Relaxed surfaces of AgTiAsO5 (Pna21)

Miller indices refer to the conventional cell with roughly a = 12.8 Å, b = 6.4 Å, c = 10.7 Å. A slab's termination, or an adsorbate's site, needn't be the most stable one. Unless it was free, the lattice is the bulk crystal's, which may come from another functional.

A (100) slab (8 Ag, 8 As, 40 O and 8 Ti atoms), relaxed in r2SCAN+rVV10 with the first 24 atoms held:
64
Lattice="6.4163 0 0 0 10.5831 0 0 0 27.3875" pbc="T T F"
O 4.766 5.272 11.778
Ag 4.829 1.195 11.997
Ti 2.859 5.398 12.116
O 0.948 5.938 12.067
O 5.145 8.073 12.342
Ag 1.08 8.38 12.66
O 2.612 3.841 12.877
As 6.026 5.337 12.876
O 2.59 1.026 13.146
Ti 1.225 2.437 13.192
O 6.215 3.782 13.519
O 6.37 1.191 13.701
O 3.162 6.482 13.687
O 3.007 9.073 13.868
O 5.798 6.317 14.242
Ti 4.433 7.728 14.196
As 2.818 0.045 14.511
O 5.82 9.133 14.511
Ag 4.288 3.089 14.727
O 1.937 2.781 15.045
Ti 6.068 0.107 15.271
O 4.156 0.646 15.321
Ag 1.621 6.487 15.39
O 1.557 10.564 15.609
O 4.582 6.543 7.168
O 0.013 9.079 7.436
O 1.654 0.675 7.819
Ti 4.901 8.054 7.887
O 3.453 9.173 8.063
As 0.332 10.398 8.474
Ag 3.632 5.397 8.609
O 0.757 3.308 8.727
O 5.3 0.587 8.833
Ti 3.002 10.577 9.071
Ag 5.113 2.973 9.391
O 3.128 1.933 9.746
O 5.248 7.808 9.717
O 1.283 9.952 9.849
As 1.822 3.044 9.951
O 2.662 4.5 10.281
O 3.748 9.883 10.788
O 2.853 7.25 11.012
As 4.19 8.243 10.966
O 0.942 2.466 11.303
O 4.15 7.758 16.085
O 6.061 1.958 16.376
As 0.982 2.951 16.422
O 0.54 4.591 16.6
O 5.87 9.791 17.106
As 5.03 8.335 17.436
O 4.491 4.661 17.538
O 6.337 7.224 17.641
O 2.04 2.516 17.671
Ag 1.905 8.265 17.997
Ti 6.21 5.286 18.317
O 2.092 5.879 18.555
O 3.965 8.6 18.66
Ag 0.424 0.105 18.779
As 3.54 5.106 18.913
O 0.245 3.882 19.325
Ti 1.693 2.762 19.501
O 4.862 5.967 19.569
O 3.221 3.788 19.952
O 1.373 1.252 20.22

A (101) slab (16 Ag, 16 As, 80 O and 16 Ti atoms), relaxed in r2SCAN+rVV10 with the first 68 atoms held:
128
Lattice="6.4163 0 0 0 16.5326 0 0 0 31.7623" pbc="T T F"
O 3.826 7.958 11.644
O 1.557 14.505 11.716
O 2.528 5.013 11.847
O 4.479 10.541 11.777
O 4.156 15.153 12.043
Ti 1.225 1.401 12.056
O 5.736 12.918 12.147
Ag 2.128 10.494 12.216
Ag 1.587 7.184 12.509
Ti 5.191 8.897 12.698
O 2.612 2.543 12.933
O 6.215 2.011 13.299
O 4.766 4.303 13.329
O 1.937 0.198 13.507
Ag 4.288 0.639 13.54
O 0.201 10.009 13.522
Ti 2.859 4.124 13.642
O 6.089 15.141 13.805
O 5.402 7.447 13.909
O 0.948 4.507 14.025
O 3.804 9.554 13.979
As 6.026 3.5 14.082
O 2.881 6.242 14.332
Ag 4.795 13.178 14.403
As 1.064 15.736 14.553
O 2.193 14.508 14.914
O 0.618 12.187 15.007
As 4.272 6.871 15.052
As 0.39 10.51 15.128
O 3.162 3.611 15.481
O 3.255 11.866 15.489
O 5.798 3.079 15.709
Ti 3.557 9.966 15.662
O 5.145 5.662 15.842
O 1.651 9.626 15.782
O 0.68 0.134 15.912
O 5.468 10.274 16.108
Ti 1.983 13.055 16.121
O 3.889 8.039 16.213
Ag 1.08 5.615 16.282
Ag 1.621 2.305 16.575
Ti 4.433 4.018 16.764
O 0.596 14.196 16.998
O 3.41 13.665 17.364
O 4.859 15.956 17.394
O 3.007 5.13 17.587
O 1.271 11.852 17.572
Ag 5.336 12.293 17.605
Ti 0.349 15.777 17.708
O 3.535 10.262 17.87
O 4.223 2.568 17.975
O 5.82 4.675 18.044
As 3.598 15.154 18.147
O 2.26 16.161 18.091
O 0.327 1.363 18.397
Ag 4.829 8.299 18.468
As 2.144 10.857 18.619
O 1.015 9.629 18.98
As 5.352 1.992 19.117
O 2.59 7.308 19.073
As 2.818 5.631 19.194
O 0.046 15.264 19.546
O 6.37 6.987 19.555
Ti 6.068 5.087 19.727
O 1.557 4.747 19.847
O 3.826 14.732 19.774
O 4.479 0.783 19.907
O 2.528 11.787 19.977
O 4.807 13.866 7.161
Ti 4.606 13.965 8.761
O 0.246 7.223 9.009
O 3.629 6.65 9.24
O 1.209 4.843 9.308
O 4.891 9.212 9.388
O 3.021 14.83 9.436
Ag 5.473 5.372 9.454
Ti 0.331 8.717 9.685
O 2.26 9.127 9.727
O 4.442 12.247 9.704
Ag 2.327 11.804 9.808
O 5.984 14.617 9.842
O 3.732 3.592 9.879
As 3.665 8.152 9.914
O 0.394 11.032 10.343
As 2.215 4.134 10.396
Ag 4.761 1.879 10.795
O 2.575 0.501 10.934
O 1.173 2.778 10.882
As 5.417 11.711 11.011
As 2.821 15.37 11.021
O 6.286 0.243 11.469
O 0.091 8.416 11.533
Ti 6.087 14.929 11.574
Ag 2.05 0.934 20.247
O 4.156 5.375 20.186
Ti 1.205 8.189 20.22
O 5.772 3.129 20.293
Ag 1.696 14.131 20.736
Ti 5.189 15.708 20.793
O 2.669 9.27 21.067
Ag 4.354 7.507 21.55
O 6.294 8.776 21.464
Ti 2.887 10.913 21.651
O 0.066 0.353 21.804
O 2.051 6.826 21.786
O 6.186 5.257 21.911
O 4.751 10.89 21.958
O 3.517 16.444 22.025
O 2.247 3.877 22.105
O 5.269 14.358 22.084
Ag 4.668 3.358 22.331
As 1.37 5.424 22.412
O 1.106 11.01 22.445
O 3.005 12.833 22.517
As 6.1 10.037 22.652
As 4.318 13.598 23.318
As 0.138 0.627 23.471
Ag 1.023 13.336 23.558
Ti 3.366 0.07 23.717
O 0.291 2.327 23.687
Ti 1.931 3.221 23.81
O 3.237 2.043 24.029
O 1.535 5.101 24.112
O 5.806 9.427 24.112
O 1.466 16.408 24.141
O 5.395 12.732 24.205
O 3.443 14.741 24.223
O 5.21 0.151 24.314

A (011) slab (16 Ag, 16 As, 80 O and 16 Ti atoms), relaxed in r2SCAN+rVV10 with the first 56 atoms held:
128
Lattice="12.3762 0 0 0 12.7014 0 0 0 25.5046" pbc="T T F"
O 10.61 7.136 10.744
O 4.422 11.917 10.744
Ti 10.498 9.024 10.922
Ti 4.31 10.028 10.922
As 1.439 8.709 11.045
As 7.627 10.344 11.045
O 4.581 1.824 11.14
O 12.025 2.358 11.113
O 5.837 3.992 11.113
O 10.769 4.527 11.14
As 4.831 6.74 11.05
As 11.019 12.312 11.05
O 8.584 8.978 11.358
O 2.396 10.074 11.358
Ti 10.105 2.673 11.571
Ti 3.917 3.677 11.571
O 6.432 6.585 11.572
O 0.244 12.467 11.572
Ti 1.109 1.598 11.709
Ti 7.297 4.753 11.709
O 4.236 8.175 11.71
O 10.424 10.878 11.71
O 9.999 0.785 11.752
O 3.81 5.566 11.752
As 4.271 0.389 11.974
O 2.192 3.168 12.012
O 8.381 3.182 12.012
As 10.459 5.961 11.974
O 1.26 7.899 12.501
O 7.448 11.153 12.501
O 2.733 0.412 12.668
O 8.921 5.939 12.668
O 10.98 8.709 12.837
O 4.792 10.343 12.837
O 5.474 0.235 13.152
O 11.662 6.116 13.152
Ag 7.586 1.479 13.332
Ag 1.398 4.872 13.332
Ag 7.568 7.83 13.361
Ag 1.38 11.222 13.361
O 10.516 3.001 13.488
O 4.328 3.35 13.488
O 0.579 1.548 13.623
O 6.767 4.802 13.623
Ti 12.183 7.949 13.855
Ag 3.28 8.492 13.88
Ag 9.468 10.56 13.88
Ti 5.995 11.104 13.855
As 11.748 2.358 14.455
As 5.56 3.993 14.455
O 0.577 9.519 14.676
O 6.765 9.533 14.676
Ag 2.736 2.142 14.776
Ag 8.925 4.209 14.776
O 1.409 6.762 14.852
O 7.597 12.29 14.852
O 2.937 7.294 7.218
O 9.125 11.758 7.218
O 7.993 8.912 7.708
O 1.805 10.14 7.708
O 3.535 1.423 7.915
O 9.723 4.928 7.915
O 7.641 2.911 8.033
O 1.453 3.439 8.033
Ag 8.907 6.972 8.017
Ag 2.719 12.08 8.017
Ti 2.715 8.666 8.261
Ti 8.903 10.386 8.261
Ag 9.292 0.851 8.357
Ag 3.104 5.499 8.357
Ag 6.278 8.042 8.581
Ag 0.09 11.01 8.581
As 2.553 2.438 8.815
As 8.742 3.913 8.815
Ag 5.847 2.329 9.201
Ag 12.035 4.021 9.201
O 4.121 9.463 9.167
O 10.309 9.589 9.167
O 4.805 6.657 9.362
O 10.993 12.395 9.362
O 9.726 2.682 9.589
O 3.538 3.669 9.589
O 1.959 7.731 9.782
O 8.147 11.321 9.782
O 1.889 1.384 9.973
O 8.077 4.966 9.973
O -0.001 9.387 10.53
O 6.187 9.665 10.53
O 6.376 2.687 15.188
O 0.188 3.664 15.188
O 11.137 7.642 15.417
O 4.949 11.41 15.417
O 10.908 1.398 15.529
O 4.72 4.952 15.529
O 9.095 9.396 15.792
O 2.907 9.656 15.792
O 7.244 7.313 16.372
Ti 7.127 9.196 16.362
Ti 0.939 9.856 16.362
O 1.056 11.739 16.372
As 1.606 6.706 16.545
As 7.794 12.346 16.545
O 1.424 1.695 16.576
O 7.613 4.656 16.576
As 10.377 8.599 16.624
As 4.189 10.453 16.624
Ti 6.994 2.744 17.033
Ti 0.806 3.607 17.033
O 3.197 6.419 17.026
O 5.325 9.216 16.973
O 11.513 9.836 16.973
O 9.385 12.633 17.026
O 6.789 0.873 17.148
O 0.6 5.477 17.148
O 1.146 8.162 17.246
O 7.334 10.89 17.246
Ti 10.407 1.555 17.349
Ti 4.219 4.795 17.349
O 8.892 2.501 17.511
O 2.704 3.849 17.511
As 1.069 0.284 17.562
As 7.257 6.067 17.562
O 11.723 2.972 17.765
O 5.535 3.379 17.765
O 9.762 7.764 17.894
O 3.574 11.288 17.894
O 11.802 0.369 18.075
O 5.614 5.982 18.075
